Relaxed structures: Im-3m Nb(100) on I41/amd In2S3(001)

5 cells of Nb(100) on 1 of In2S3(001), with [012] along [010]; the film is strained by +3.8% and +3.8% in the plane and −3.8% along its normal. The learned potential PET-MAD placed the film on the substrate, for up to three pairs of terminations. DFT then relaxed up to 6 Å on each side of the interface, with the rest of the substrate held and the rest of the film rigid, and the same atoms of each slab alone.

The interface (24 In, 35 Nb and 36 S atoms), relaxed in r2SCAN+rVV10:
95
Lattice="7.6427 0 0 0 7.6427 0 0 0 48" pbc="T T F"
S 2.119 3.824 7.268
S 5.523 3.818 7.271
S 5.576 0 7.707
S 2.061 7.64 7.706
In 3.817 1.911 7.833
In 3.82 5.731 7.83
In -0.001 3.821 8.599
In 1.831 0 10.245
In 5.814 0.002 10.245
S 7.642 5.744 10.249
S 0.002 1.899 10.251
S 3.823 1.803 10.357
S 3.821 5.841 10.356
In 3.821 3.821 11.736
S 1.841 0 12.805
S 5.802 0 12.805
In 0 1.763 12.937
In 0 5.88 12.937
S 1.741 3.821 13.08
S 5.902 3.821 13.08
S 0 2.08 15.558
S 0 5.562 15.558
In 2.058 3.821 15.701
In 5.584 3.821 15.701
S 3.821 1.98 15.833
S 3.821 5.662 15.833
In 0 0 16.902
S 1.961 0 18.41
S 5.682 0 18.41
In 3.821 1.911 18.38
S 1.961 3.821 18.35
S 5.682 3.821 18.35
In 3.821 5.732 18.38
In 0 3.821 19.858
S 3.821 1.841 20.927
S 3.821 5.802 20.927
In 2.058 0 21.059
In 5.584 0 21.059
S 0 1.741 21.202
S 0 5.902 21.202
S 1.741 0 23.68
S 5.902 0 23.68
In 0 2.058 23.823
In 0 5.584 23.823
S 1.841 3.821 23.955
S 5.802 3.821 23.955
In 3.804 7.597 25.068
In 1.908 3.77 26.415
S 0.093 1.912 26.463
In 5.936 3.777 26.495
S 0.074 5.659 26.529
S 3.873 2.001 26.582
S 3.864 5.626 26.666
In 6.324 7.635 27.739
S 1.871 3.855 29.043
In 2.939 6.14 29.115
In 3.777 1.91 29.24
S 5.83 3.461 29.309
S 0.986 0.927 30.56
S 5.659 6.943 30.637
Nb 6.316 1.749 31.255
Nb 3.351 0.099 31.356
Nb 1.737 3.154 31.432
Nb 5.002 4.64 31.364
Nb 0.291 6.314 31.501
Nb 4.066 2.387 32.856
Nb 7.104 3.92 32.918
Nb 2.529 5.427 32.906
Nb 0.995 0.87 33.074
Nb 5.602 6.984 33.117
Nb 6.3 1.656 34.545
Nb 1.759 3.165 34.537
Nb 4.777 4.641 34.529
Nb 3.291 0.086 34.58
Nb 0.248 6.178 34.585
Nb 0.98 0.853 36.117
Nb 4.037 2.382 36.117
Nb 7.094 3.91 36.117
Nb 2.509 5.439 36.117
Nb 5.566 6.967 36.117
Nb 3.275 0.09 37.715
Nb 6.332 1.619 37.715
Nb 1.746 3.148 37.715
Nb 4.803 4.676 37.715
Nb 0.218 6.205 37.715
Nb 0.979 0.852 39.344
Nb 4.036 2.381 39.344
Nb 7.093 3.909 39.344
Nb 2.507 5.438 39.344
Nb 5.564 6.966 39.344
Nb 3.271 0.082 40.715
Nb 6.328 1.611 40.715
Nb 1.742 3.139 40.715
Nb 4.799 4.668 40.715
Nb 0.213 6.197 40.715

The slab of I41/amd In2S3(001) alone (24 In and 36 S atoms), relaxed in r2SCAN+rVV10:
60
Lattice="7.6427 0 0 0 7.6427 0 0 0 35.84" pbc="T T F"
S 2.119 3.824 6.812
S 5.523 3.818 6.815
S 5.576 0 7.251
S 2.061 7.64 7.25
In 3.817 1.911 7.377
In 3.82 5.731 7.374
In -0.001 3.821 8.143
In 1.831 0 9.789
In 5.814 0.002 9.789
S 0.002 1.899 9.795
S 7.642 5.744 9.793
S 3.823 1.803 9.901
S 3.821 5.841 9.9
In 3.821 3.821 11.28
S 1.841 0 12.349
S 5.802 0 12.349
In 0 1.763 12.481
In 0 5.88 12.481
S 1.741 3.821 12.624
S 5.902 3.821 12.624
S 0 2.08 15.102
S 0 5.562 15.102
In 2.058 3.821 15.245
In 5.584 3.821 15.245
S 3.821 1.98 15.377
S 3.821 5.662 15.377
In 0 0 16.446
In 3.821 1.911 17.924
S 1.961 3.821 17.894
S 5.682 3.821 17.894
In 3.821 5.732 17.924
S 1.961 0 17.954
S 5.682 0 17.954
In 0 3.821 19.402
S 3.821 1.841 20.471
S 3.821 5.802 20.471
In 2.058 0 20.603
In 5.584 0 20.603
S 0 1.741 20.746
S 0 5.902 20.746
S 1.741 0 23.224
S 5.902 0 23.224
In 0 2.058 23.367
In 0 5.584 23.367
S 1.841 3.821 23.499
S 5.802 3.821 23.499
In 3.821 0.001 24.526
S 3.823 2.01 25.937
S 3.824 5.633 25.936
S 0.003 1.927 26.048
S 0.005 5.718 26.048
In 1.842 3.822 26.053
In 5.808 3.821 26.056
In -0.001 0.001 27.69
In 3.82 1.91 28.464
In 3.82 5.739 28.462
S 2.066 3.823 28.59
S 5.576 3.825 28.592
S 2.117 0.002 29.028
S 5.526 0.003 29.023

The strained slab of Im-3m Nb(100) alone (35 Nb atoms), relaxed in r2SCAN+rVV10:
35
Lattice="7.6427 0 0 0 7.6427 0 0 0 22.4" pbc="T T F"
Nb 3.289 0.074 6.663
Nb 6.345 1.603 6.662
Nb 1.759 3.13 6.662
Nb 4.818 4.659 6.662
Nb 0.232 6.187 6.662
Nb 0.996 0.839 8.013
Nb 4.053 2.367 8.014
Nb 7.11 3.896 8.014
Nb 2.524 5.424 8.013
Nb 5.582 6.953 8.014
Nb 3.289 0.075 9.633
Nb 6.346 1.604 9.633
Nb 1.761 3.133 9.632
Nb 4.817 4.661 9.632
Nb 0.232 6.19 9.632
Nb 0.997 0.841 11.197
Nb 4.054 2.369 11.197
Nb 7.111 3.898 11.197
Nb 2.526 5.426 11.197
Nb 5.583 6.955 11.197
Nb 3.292 0.078 12.794
Nb 6.349 1.607 12.794
Nb 1.763 3.135 12.794
Nb 4.82 4.664 12.794
Nb 0.235 6.192 12.794
Nb 0.996 0.839 14.424
Nb 4.053 2.368 14.424
Nb 7.11 3.897 14.424
Nb 2.524 5.425 14.424
Nb 5.582 6.954 14.424
Nb 3.288 0.07 15.795
Nb 6.345 1.599 15.795
Nb 1.759 3.127 15.795
Nb 4.816 4.656 15.795
Nb 0.23 6.184 15.795
